Relaxed structures: P42/mnm RuO2(110) on P42/mnm SnO2(100)

3 cells of RuO2(110) on 4 of SnO2(100), with [1-10] along [001]; the film is strained by +1.9% and +1.4% in the plane and −0.6% along its normal. The learned potential PET-MAD placed the film on the substrate, for up to three pairs of terminations. DFT then relaxed up to 6 Å on each side of the interface, with the rest of the substrate held and the rest of the film rigid, and the same atoms of each slab alone.

The interface (112 O, 24 Ru and 32 Sn atoms), relaxed in r2SCAN+rVV10:
168
Lattice="6.4097 0 0 0 9.5039 0 0 0 44.8" pbc="T T F"
O 3.204 1.725 6.643
O 6.409 1.725 6.643
O 3.204 6.477 6.643
O 6.409 6.477 6.643
Sn 1.601 2.321 7.677
Sn 4.806 2.321 7.677
Sn 1.601 7.073 7.677
Sn 4.806 7.073 7.677
O 0 3.425 8.536
O 3.205 3.425 8.536
O 0 8.177 8.536
O 3.205 8.177 8.536
O 1.601 0.973 9.194
O 4.806 0.973 9.194
O 1.601 5.725 9.194
O 4.806 5.725 9.194
Sn 3.203 0.005 10.079
Sn 6.408 0.005 10.079
Sn 3.203 4.757 10.079
Sn 6.408 4.757 10.079
O 1.601 3.822 10.987
O 4.806 3.822 10.987
O 1.601 8.574 10.987
O 4.806 8.574 10.987
O 0 1.451 11.538
O 3.205 1.451 11.538
O 0 6.203 11.538
O 3.205 6.203 11.538
Sn 1.602 2.376 12.451
Sn 4.807 2.376 12.451
Sn 1.602 7.128 12.451
Sn 4.807 7.128 12.451
O 0 3.3 13.374
O 3.205 3.3 13.374
O 0 8.052 13.374
O 3.205 8.052 13.374
O 1.602 0.923 13.903
O 4.807 0.923 13.903
O 1.602 5.676 13.903
O 4.807 5.676 13.903
Sn 0 0 14.827
Sn 3.205 0 14.827
Sn 0 4.752 14.827
Sn 3.205 4.752 14.827
O 1.602 3.828 15.75
O 4.807 3.828 15.75
O 1.602 8.58 15.75
O 4.807 8.58 15.75
O 0 1.452 16.279
O 3.205 1.452 16.279
O 0 6.204 16.279
O 3.205 6.204 16.279
Sn 1.602 2.376 17.203
Sn 4.807 2.376 17.203
Sn 1.602 7.128 17.203
Sn 4.807 7.128 17.203
O 0 3.3 18.126
O 3.205 3.3 18.126
O 0 8.052 18.126
O 3.205 8.052 18.126
O 1.602 0.923 18.655
O 4.807 0.923 18.655
O 1.602 5.676 18.655
O 4.807 5.676 18.655
Sn 0 0 19.579
Sn 3.205 0 19.579
Sn 0 4.752 19.579
Sn 3.205 4.752 19.579
O 1.593 3.799 20.439
O 1.597 8.551 20.447
O 4.818 3.807 20.494
O 4.814 8.569 20.484
O 3.217 1.401 21.078
O 6.39 1.426 21.062
O 3.237 6.154 21.093
O 6.378 6.193 21.051
Sn 1.593 2.343 21.891
Sn 1.583 7.104 21.906
Sn 4.822 2.427 22.009
Sn 4.838 7.202 22.002
O 3.128 3.386 22.697
O 3.143 8.116 22.723
O 0.1 3.365 22.834
O 0.081 8.166 22.846
O 4.788 1.027 23.457
O 1.571 5.744 23.458
O 1.588 1.076 23.594
O 4.864 5.876 23.568
Sn 3.267 4.737 24.162
Sn 3.19 9.445 24.206
Sn 0.009 4.681 24.432
Sn 6.391 0.02 24.474
O 4.749 3.567 24.769
O 4.735 8.437 24.88
O 1.761 8.697 25.443
O 1.862 4.418 25.559
O 5.918 1.336 26.138
O 5.761 5.011 26.423
O 5.777 8.075 26.682
O 3.559 6.482 27.401
O 3.601 0.188 27.485
O 3.589 3.301 27.492
Ru 5.605 0.157 27.629
Ru 5.561 3.324 27.553
Ru 2.316 4.865 27.58
O 1.148 6.49 27.632
Ru 5.571 6.503 27.619
Ru 2.326 8.107 27.557
Ru 2.345 1.744 27.737
O 1.087 3.287 27.726
O 1.143 0.162 27.824
O 5.559 1.757 28.793
O 5.539 4.87 28.796
O 5.486 8.036 28.89
O 2.479 4.913 29.492
O 2.494 8.043 29.477
O 2.486 1.731 29.57
O 0.487 0.14 30.709
Ru 2.462 0.127 30.727
Ru 5.658 1.735 30.727
O 0.496 3.313 30.714
Ru 2.465 3.329 30.732
Ru 5.654 4.883 30.733
O 0.487 6.479 30.706
Ru 2.458 6.48 30.704
O 4.414 0.151 30.762
O 4.418 3.312 30.754
O 4.41 6.468 30.765
Ru 5.646 8.065 30.761
O 2.452 1.728 31.94
O 2.452 4.896 31.94
O 2.452 8.064 31.94
O 5.653 1.729 32.657
O 5.653 4.897 32.657
O 5.653 8.065 32.657
O 1.214 0.145 33.867
O 3.68 0.145 33.872
Ru 5.652 0.144 33.86
Ru 2.447 1.728 33.883
O 1.214 3.313 33.867
O 3.68 3.313 33.872
Ru 5.652 3.312 33.86
Ru 2.447 4.896 33.883
O 1.214 6.481 33.867
O 3.68 6.481 33.872
Ru 5.652 6.48 33.86
Ru 2.447 8.064 33.883
O 5.653 1.727 35.058
O 5.653 4.895 35.058
O 5.653 8.063 35.058
O 2.445 1.725 35.816
O 2.445 4.893 35.816
O 2.445 8.061 35.816
Ru 5.648 1.723 36.923
Ru 5.648 4.891 36.923
Ru 5.648 8.059 36.923
O 0.448 0.141 37.067
Ru 2.443 0.141 37.094
O 4.438 0.139 37.064
O 0.448 3.309 37.067
Ru 2.443 3.309 37.094
O 4.438 3.307 37.064
O 0.448 6.477 37.067
Ru 2.443 6.477 37.094
O 4.438 6.475 37.064
O 2.443 1.725 38.157
O 2.443 4.893 38.157
O 2.443 8.061 38.157

The strained slab of P42/mnm RuO2(110) alone (48 O and 24 Ru atoms), relaxed in r2SCAN+rVV10:
72
Lattice="6.4097 0 0 0 9.5039 0 0 0 25.6" pbc="T T F"
O 5.64 1.751 6.957
O 5.64 4.92 6.957
O 5.64 8.087 6.957
Ru 5.641 0.167 8.007
Ru 5.641 3.336 8.007
Ru 5.641 6.503 8.007
O 1.221 0.169 8.069
O 3.65 0.169 8.068
O 1.221 3.337 8.069
O 3.65 3.337 8.068
O 1.221 6.505 8.068
O 3.65 6.505 8.067
Ru 2.436 1.753 8.202
Ru 2.436 4.921 8.202
Ru 2.436 8.089 8.202
O 5.643 1.752 9.308
O 5.643 4.92 9.309
O 5.643 8.087 9.309
O 2.434 1.752 10.054
O 2.435 4.92 10.054
O 2.435 8.088 10.053
O 0.47 0.167 11.227
Ru 2.437 0.168 11.246
O 4.404 0.167 11.228
Ru 5.642 1.751 11.217
O 0.47 3.335 11.226
Ru 2.437 3.336 11.246
O 4.404 3.335 11.228
Ru 5.642 4.92 11.217
O 0.47 6.503 11.227
Ru 2.437 6.504 11.246
O 4.404 6.503 11.227
Ru 5.641 8.087 11.217
O 2.436 1.752 12.442
O 2.436 4.92 12.442
O 2.436 8.088 12.442
O 5.638 1.754 13.158
O 5.638 4.921 13.158
O 5.638 8.089 13.158
O 1.199 0.169 14.369
O 3.664 0.169 14.374
Ru 5.637 0.169 14.362
Ru 2.431 1.752 14.385
O 1.199 3.337 14.369
O 3.664 3.337 14.374
Ru 5.637 3.337 14.362
Ru 2.431 4.92 14.385
O 1.199 6.505 14.369
O 3.664 6.505 14.374
Ru 5.637 6.504 14.362
Ru 2.431 8.088 14.385
O 5.638 1.751 15.56
O 5.638 4.92 15.56
O 5.638 8.088 15.56
O 2.429 1.749 16.318
O 2.429 4.917 16.318
O 2.429 8.085 16.318
Ru 5.632 1.747 17.424
Ru 5.632 4.915 17.424
Ru 5.632 8.083 17.424
O 0.433 0.165 17.569
Ru 2.428 0.165 17.596
O 4.423 0.163 17.566
O 0.433 3.333 17.569
Ru 2.428 3.333 17.596
O 4.423 3.331 17.566
O 0.433 6.501 17.569
Ru 2.428 6.501 17.596
O 4.423 6.499 17.566
O 2.427 1.749 18.659
O 2.427 4.917 18.659
O 2.427 8.085 18.659
